Relaxed crystal structures

CaB2O4 (P6/mcc), relaxed in r2SCAN:
{"group": "P6/mcc", "cell": {"a": 13.768, "c": 6.807}, "sites": [["Ca", "6f", 0.5, 0, 0.25], ["B", "12l", 0.3627, 0.7803, 0], ["O", "12l", 0.3951, 0.8895, 0], ["O", "12l", 0.4448, 0.7489, 0]]}

CaB2O4 (P-3c1), relaxed in r2SCAN:
{"group": "P-3c1", "cell": {"a": 12.5, "c": 6.223}, "sites": [["Ca", "6f", 0.5621, 0, 0.25], ["B", "12g", 0.3479, 0.787, 0.0952], ["O", "12g", 0.3714, 0.9014, 0.0701], ["O", "12g", 0.451, 0.7688, 0.1095]]}

Ca7Si16O39 (R3), relaxed in r2SCAN:
{"group": "R3", "cell": {"a": 9.75, "c": 35.246}, "sites": [["Ca", "3a", 0, 0, 0], ["Ca", "9b", 0.0368, 0.8131, 0.669], ["Ca", "9b", 0.1185, 0.3957, 0.9857], ["Si", "3a", 0, 0, 0.1172], ["Si", "3a", 0, 0, 0.2078], ["Si", "3a", 0, 0, 0.7821], ["Si", "3a", 0, 0, 0.8727], ["Si", "9b", 0.0328, 0.5719, 0.7398], ["Si", "9b", 0.0375, 0.57, 0.9214], ["Si", "9b", 0.116, 0.3613, 0.4066], ["Si", "9b", 0.142, 0.3685, 0.5874], ["O", "3a", 0, 0, 0.1626], ["O", "3a", 0, 0, 0.6487], ["O", "3a", 0, 0, 0.8275], ["O", "9b", 0.0044, 0.846, 0.2234], ["O", "9b", 0.01, 0.161, 0.7667], ["O", "9b", 0.0278, 0.6069, 0.0781], ["O", "9b", 0.0393, 0.7764, 0.5784], ["O", "9b", 0.0428, 0.8105, 0.2977], ["O", "9b", 0.0691, 0.3527, 0.2524], ["O", "9b", 0.0742, 0.8271, 0.0292], ["O", "9b", 0.1107, 0.402, 0.3625], ["O", "9b", 0.1137, 0.3921, 0.0868], ["O", "9b", 0.1585, 0.1521, 0.1014], ["O", "9b", 0.1652, 0.022, 0.8883], ["O", "9b", 0.1806, 0.4362, 0.6301]]}

Ca7Si16O39 (R3), relaxed in PBEsol:
{"group": "R3", "cell": {"a": 9.761, "c": 35.273}, "sites": [["Ca", "3a", 0, 0, 0], ["Ca", "9b", 0.036, 0.8133, 0.6691], ["Ca", "9b", 0.1173, 0.3943, 0.9854], ["Si", "3a", 0, 0, 0.117], ["Si", "3a", 0, 0, 0.208], ["Si", "3a", 0, 0, 0.7817], ["Si", "3a", 0, 0, 0.8725], ["Si", "9b", 0.0332, 0.5716, 0.7393], ["Si", "9b", 0.0381, 0.5701, 0.9219], ["Si", "9b", 0.1158, 0.3615, 0.406], ["Si", "9b", 0.1429, 0.3686, 0.5877], ["O", "3a", 0, 0, 0.1626], ["O", "3a", 0, 0, 0.6496], ["O", "3a", 0, 0, 0.8272], ["O", "9b", 0.0034, 0.8447, 0.2234], ["O", "9b", 0.0114, 0.1623, 0.7664], ["O", "9b", 0.0261, 0.6066, 0.0772], ["O", "9b", 0.038, 0.7784, 0.5787], ["O", "9b", 0.0422, 0.8106, 0.2983], ["O", "9b", 0.0666, 0.3502, 0.253], ["O", "9b", 0.0755, 0.8294, 0.0286], ["O", "9b", 0.1096, 0.4024, 0.3618], ["O", "9b", 0.115, 0.3939, 0.0866], ["O", "9b", 0.1594, 0.1525, 0.1012], ["O", "9b", 0.1668, 0.0244, 0.888], ["O", "9b", 0.1821, 0.4368, 0.6306]]}

CaAl2O4 (R3), relaxed in r2SCAN:
{"group": "R3", "cell": {"a": 13.282, "c": 7.835}, "sites": [["Ca", "9b", 0.1341, 0.3055, 0.853], ["Al", "9b", 0.006, 0.7545, 0.5503], ["Al", "9b", 0.7632, 0.7515, 0.5144], ["O", "9b", 0.1006, 0.2154, 0.5753], ["O", "9b", 0.2118, 0.3993, 0.1174], ["O", "9b", 0.674, 0.6682, 0.6844], ["O", "9b", -0.004, 0.7141, 0.7684]]}

CaAl2O4 (P63mc), relaxed in r2SCAN:
{"group": "P6_3mc", "cell": {"a": 12.934, "c": 5.43}, "sites": [["Ca", "6c", 0.1643, 0.8357, 0], ["Al", "12d", 0.0751, 0.4078, 0.4547], ["O", "6c", 0.2099, 0.7901, 0.3648], ["O", "6c", 0.4641, 0.5359, 0.4705], ["O", "12d", 0.022, 0.3207, 0.7299]]}

Ca7Si16O39 (P-3), relaxed in r2SCAN:
{"group": "P-3", "cell": {"a": 9.47, "c": 12.234}, "sites": [["Ca", "1a", 0, 0, 0], ["Ca", "6g", 0.4225, 0.1242, 0.012], ["Si", "2d", "1/3", "2/3", 0.2133], ["Si", "2c", 0, 0, 0.3696], ["Si", "6g", 0.6932, 0.8527, 0.2388], ["Si", "6g", 0.6547, 0.1476, 0.2143], ["O", "2d", "1/3", "2/3", 0.0814], ["O", "1b", 0, 0, 0.5], ["O", "6g", 0.7515, 0.8537, 0.1128], ["O", "6g", 0.6378, 0.105, 0.0852], ["O", "6g", 0.5099, 0.6975, 0.2568], ["O", "6g", 0.6707, 0.008, 0.2758], ["O", "6g", 0.8213, 0.3232, 0.2388], ["O", "6g", 0.8251, 0.8568, 0.3246]]}

Ca7Si16O39 (R-3), relaxed in r2SCAN:
{"group": "R-3", "cell": {"a": 9.53, "c": 36.626}, "sites": [["Ca", "3a", 0, 0, 0], ["Ca", "18f", 0.4255, 0.1351, 1.005], ["Si", "6c", 0, 0, 0.7419], ["Si", "6c", 0, 0, 0.4564], ["Si", "18f", 0.0228, 0.5198, 0.0808], ["Si", "18f", 0.9918, 0.8178, 0.0719], ["O", "6c", 0, 0, 0.6971], ["O", "3b", 0, 0, 0.5], ["O", "18f", 0.0662, 0.5102, 0.0383], ["O", "18f", 0.9717, 0.7727, 0.0287], ["O", "18f", 0.8422, 0.3638, 0.0887], ["O", "18f", 0.004, 0.6761, 0.0924], ["O", "18f", 0.1541, 0.9928, 0.081], ["O", "18f", 0.1587, 0.526, 0.1081]]}
